Relaxed structures: InAlP2

Biaxial strain was applied to InAlP2 in the (110) plane. Positive strain is tensile. Indices refer to the conventional cell of the ordered crystal (P-4m2). On the cubic axes of the simpler crystal in which Al and In aren't told apart, (110) is of the type {100}. The atoms and the rest of the lattice relaxed, so that the only stress is the imposed one.

InAlP2 (P-4m2), relaxed in BEEF-vdW (VASP):
{"group": "P-4m2", "cell": {"a": 4.047, "c": 5.748}, "sites": [["Al", "1c", 0.5, 0.5, 0.5], ["In", "1a", 0, 0, 0], ["P", "2g", 0, 0.5, 0.2741]]}

InAlP2 (P-4m2), +0.5% biaxial strain in the (110) plane, relaxed in r2SCAN (VASP):
{"group": "C222", "cell": {"a": 5.647, "b": 5.704, "c": 5.718}, "sites": [["Al", "2c", 0, 0.5, 0.5], ["In", "2a", 0, 0, 0], ["P", "4k", 0.25, 0.25, 0.2725]]}

InAlP2 (P-4m2), +0.5% biaxial strain in the (110) plane, relaxed in PBEsol (Quantum ESPRESSO):
{"group": "C222", "cell": {"a": 5.637, "b": 5.696, "c": 5.695}, "sites": [["Al", "2c", 0, 0.5, 0.5], ["In", "2a", 0, 0, 0], ["P", "4k", 0.25, 0.25, 0.2719]]}

InAlP2 (P-4m2), +0.5% biaxial strain in the (110) plane, relaxed in LDA (GPAW):
{"group": "C222", "cell": {"a": 5.592, "b": 5.651, "c": 5.641}, "sites": [["Al", "2c", 0, 0.5, 0.5], ["In", "2a", 0, 0, 0], ["P", "4k", 0.25, 0.25, 0.2708]]}

InAlP2 (P-4m2), +0.5% biaxial strain in the (110) plane, relaxed in BEEF-vdW (VASP):
{"group": "C222", "cell": {"a": 5.695, "b": 5.752, "c": 5.776}, "sites": [["Al", "2c", 0, 0.5, 0.5], ["In", "2a", 0, 0, 0], ["P", "4k", 0.25, 0.25, 0.274]]}

InAlP2 (P-4m2), +1% biaxial strain in the (110) plane, relaxed in r2SCAN (VASP):
{"group": "C222", "cell": {"a": 5.617, "b": 5.733, "c": 5.747}, "sites": [["Al", "2c", 0, 0.5, 0.5], ["In", "2a", 0, 0, 0], ["P", "4k", 0.25, 0.25, 0.2724]]}

InAlP2 (P-4m2), +1% biaxial strain in the (110) plane, relaxed in PBEsol (Quantum ESPRESSO):
{"group": "C222", "cell": {"a": 5.606, "b": 5.724, "c": 5.724}, "sites": [["Al", "2c", 0, 0.5, 0.5], ["In", "2a", 0, 0, 0], ["P", "4k", 0.25, 0.25, 0.2717]]}

InAlP2 (P-4m2), +1% biaxial strain in the (110) plane, relaxed in LDA (GPAW):
{"group": "C222", "cell": {"a": 5.561, "b": 5.679, "c": 5.669}, "sites": [["Al", "2c", 0, 0.5, 0.5], ["In", "2a", 0, 0, 0], ["P", "4k", 0.25, 0.25, 0.2706]]}

InAlP2 (P-4m2), +1% biaxial strain in the (110) plane, relaxed in BEEF-vdW (VASP):
{"group": "C222", "cell": {"a": 5.665, "b": 5.781, "c": 5.805}, "sites": [["Al", "2c", 0, 0.5, 0.5], ["In", "2a", 0, 0, 0], ["P", "4k", 0.25, 0.25, 0.2739]]}

InAlP2 (P-4m2), +1.5% biaxial strain in the (110) plane, relaxed in r2SCAN (VASP):
{"group": "C222", "cell": {"a": 5.587, "b": 5.761, "c": 5.775}, "sites": [["Al", "2c", 0, 0.5, 0.5], ["In", "2a", 0, 0, 0], ["P", "4k", 0.25, 0.25, 0.2723]]}

InAlP2 (P-4m2), +1.5% biaxial strain in the (110) plane, relaxed in PBEsol (Quantum ESPRESSO):
{"group": "C222", "cell": {"a": 5.575, "b": 5.752, "c": 5.752}, "sites": [["Al", "2c", 0, 0.5, 0.5], ["In", "2a", 0, 0, 0], ["P", "4k", 0.25, 0.25, 0.2716]]}

InAlP2 (P-4m2), +1.5% biaxial strain in the (110) plane, relaxed in LDA (GPAW):
{"group": "C222", "cell": {"a": 5.53, "b": 5.707, "c": 5.697}, "sites": [["Al", "2c", 0, 0.5, 0.5], ["In", "2a", 0, 0, 0], ["P", "4k", 0.25, 0.25, 0.2705]]}

InAlP2 (P-4m2), +1.5% biaxial strain in the (110) plane, relaxed in BEEF-vdW (VASP):
{"group": "C222", "cell": {"a": 5.636, "b": 5.809, "c": 5.834}, "sites": [["Al", "2c", 0, 0.5, 0.5], ["In", "2a", 0, 0, 0], ["P", "4k", 0.25, 0.25, 0.2738]]}

InAlP2 (P-4m2), +1.5% biaxial strain in the (110) plane, other dimensions held, relaxed in r2SCAN (VASP):
{"group": "C222", "cell": {"a": 5.676, "b": 5.761, "c": 5.775}, "sites": [["Al", "2c", 0, 0.5, 0.5], ["In", "2a", 0, 0, 0], ["P", "4k", 0.25, 0.25, 0.2723]]}

InAlP2 (P-4m2), +1.5% biaxial strain in the (110) plane, other dimensions held, relaxed in PBEsol (Quantum ESPRESSO):
{"group": "C222", "cell": {"a": 5.667, "b": 5.752, "c": 5.752}, "sites": [["Al", "2c", 0, 0.5, 0.5], ["In", "2a", 0, 0, 0], ["P", "4k", 0.25, 0.25, 0.2716]]}

InAlP2 (P-4m2), +1.5% biaxial strain in the (110) plane, other dimensions held, relaxed in LDA (GPAW):
{"group": "C222", "cell": {"a": 5.623, "b": 5.707, "c": 5.697}, "sites": [["Al", "2c", 0, 0.5, 0.5], ["In", "2a", 0, 0, 0], ["P", "4k", 0.25, 0.25, 0.2705]]}

InAlP2 (P-4m2), +1.5% biaxial strain in the (110) plane, other dimensions held, relaxed in BEEF-vdW (VASP):
{"group": "C222", "cell": {"a": 5.724, "b": 5.809, "c": 5.834}, "sites": [["Al", "2c", 0, 0.5, 0.5], ["In", "2a", 0, 0, 0], ["P", "4k", 0.25, 0.25, 0.2738]]}
